Relaxed surfaces of La2TeSb (P4/mmm)

Miller indices refer to the conventional cell with roughly a = 4.6 Å, c = 6.5 Å. A slab's termination, or an adsorbate's site, needn't be the most stable one. Unless it was free, the lattice is the bulk crystal's, which may come from another functional.

A (001) slab (4 La, 2 Sb and 2 Te atoms), relaxed in r2SCAN+rVV10 with the first 4 atoms held:
8
Lattice="4.5922 0 0 0 4.5922 0 0 0 25.3716" pbc="T T F"
Te 0 0 11.064
La 2.296 2.296 11.064
La 0 0 14.308
Sb 2.296 2.296 14.308
Sb 2.296 2.296 7.773
La 0 0 7.901
La 2.296 2.296 17.365
Te 0 0 17.715

A (110) slab (10 La, 5 Sb and 5 Te atoms), relaxed in r2SCAN+rVV10:
20
Lattice="6.4877 0 0 0 6.4944 0 0 0 28.6288" pbc="T T F"
Te 3.244 0 7.686
Sb 0 3.247 7.721
La 0 0 7.967
La 3.244 3.247 7.957
La 3.244 0 11.029
Sb 0 0 11.083
La 0 3.247 11.051
Te 3.244 3.247 11.096
La 0 0 14.314
Te 3.244 0 14.314
Sb 0 3.247 14.314
La 3.244 3.247 14.314
Sb 0 0 17.546
Te 3.244 3.247 17.533
La 3.244 0 17.6
La 0 3.247 17.578
La 0 0 20.662
La 3.244 3.247 20.672
Te 3.244 0 20.943
Sb 0 3.247 20.908

A (100) slab (12 La, 6 Sb and 6 Te atoms), relaxed in r2SCAN+rVV10:
24
Lattice="6.4877 0 0 0 9.1845 0 0 0 29.4167" pbc="T T F"
Sb 0 2.296 7.813
La 3.244 2.296 8.092
Te 3.244 4.678 10.06
Te 3.244 9.098 10.06
La 0 0.146 10.219
La 0 4.447 10.219
La 3.244 2.296 12.415
Sb 0 6.888 12.355
La 3.244 6.888 12.422
Sb 0 2.296 12.474
La 0 0 14.708
Te 3.244 0 14.708
La 0 4.592 14.708
Te 3.244 4.592 14.708
Sb 0 6.888 16.943
La 3.244 2.296 16.995
La 3.244 6.888 17.001
Sb 0 2.296 17.061
La 0 4.738 19.198
La 0 9.039 19.198
Te 3.244 0.086 19.356
Te 3.244 4.506 19.356
La 3.244 6.888 21.324
Sb 0 6.888 21.604

A (210) slab (28 La, 14 Sb and 14 Te atoms), relaxed in r2SCAN+rVV10:
56
Lattice="6.4877 0 0 0 20.5371 0 0 0 30.016" pbc="T T F"
Sb 0 19.686 7.71
La 3.244 19.775 7.952
Te 3.244 12.329 8.748
Te 3.244 2.218 8.769
La 0 2.077 9.027
La 0 12.492 9.065
Sb 0 15.445 9.749
Sb 0 5.18 9.855
La 3.244 15.335 9.982
La 3.244 5.121 10.104
Te 3.244 8.228 10.843
La 0 18.505 10.77
Te 3.244 18.49 10.816
La 0 8.104 11.109
La 3.244 1.021 11.911
Sb 0 11.266 11.9
La 3.244 11.287 11.899
Sb 0 1.03 11.961
La 0 14.404 12.913
La 0 4.097 13.028
Te 3.244 14.371 12.953
Te 3.244 4.074 13.059
Sb 0 17.491 13.899
La 3.244 17.484 13.894
La 3.244 7.189 14.012
Sb 0 7.167 14.062
La 0 0 15.008
Te 3.244 0 15.008
La 0 10.269 15.008
Te 3.244 10.269 15.008
La 3.244 13.348 16.004
Sb 0 13.37 15.954
Sb 0 3.046 16.117
La 3.244 3.053 16.122
La 0 16.44 16.988
Te 3.244 16.463 16.957
La 0 6.134 17.103
Te 3.244 6.166 17.063
Sb 0 9.271 18.116
La 3.244 9.25 18.117
Sb 0 19.507 18.055
La 3.244 19.516 18.105
La 0 12.434 18.907
La 0 2.032 19.246
Te 3.244 2.047 19.2
Te 3.244 12.309 19.173
La 3.244 15.416 19.912
La 3.244 5.202 20.034
Sb 0 15.357 20.161
Sb 0 5.092 20.267
La 0 8.045 20.95
La 0 18.46 20.989
Te 3.244 18.319 21.247
Te 3.244 8.208 21.268
La 3.244 0.762 22.064
Sb 0 0.851 22.306

A (210) slab (14 La, 7 Sb and 7 Te atoms), relaxed in r2SCAN+rVV10 with the first 12 atoms held:
28
Lattice="6.4877 0 0 0 10.2686 0 0 0 28.9891" pbc="T T F"
Sb 0 1.027 11.927
La 3.244 1.027 11.927
La 0 4.107 12.954
Te 3.244 4.107 12.954
Sb 0 7.188 13.981
La 3.244 7.188 13.981
La 0 0 15.008
Te 3.244 0 15.008
Sb 0 3.081 16.035
La 3.244 3.081 16.035
La 0 6.161 17.062
Te 3.244 6.161 17.062
Sb 0 9.336 7.758
La 3.244 9.42 7.988
Te 3.244 2.148 8.75
La 0 2.033 8.994
Sb 0 5.123 9.796
La 3.244 5.088 10.004
La 0 8.183 10.831
Te 3.244 8.207 10.888
Sb 0 9.257 18.118
La 3.244 9.254 18.136
La 0 2.119 18.97
Te 3.244 2.035 19.214
La 3.244 5.154 20.01
Sb 0 5.035 20.238
La 0 7.997 20.946
Te 3.244 8.159 21.269

A (111) slab (10 La, 5 Sb and 5 Te atoms), relaxed in r2SCAN+rVV10 with the first 8 atoms held:
20
Lattice="6.4944 0 0 3.2472 7.255 0 0 0 28.707" pbc="T T F"
Sb 3.247 2.895 12.176
La 6.494 2.895 12.176
La 3.247 5.796 13.628
Te 6.494 5.796 13.628
La 3.247 1.441 15.079
Sb 6.494 1.441 15.079
Te 3.247 4.342 16.531
La 6.494 4.342 16.531
Te 3.247 1.492 7.694
La 6.494 1.598 8.066
Sb 6.494 4.404 9.191
La 3.247 4.246 9.399
La 3.247 0.005 10.661
Te 3.247 7.224 10.726
Sb 3.247 0.01 18.011
La 3.247 7.246 18.026
La 3.247 2.982 19.332
Te 6.494 2.854 19.516
La 6.494 5.703 20.696
Sb 3.247 5.719 20.933
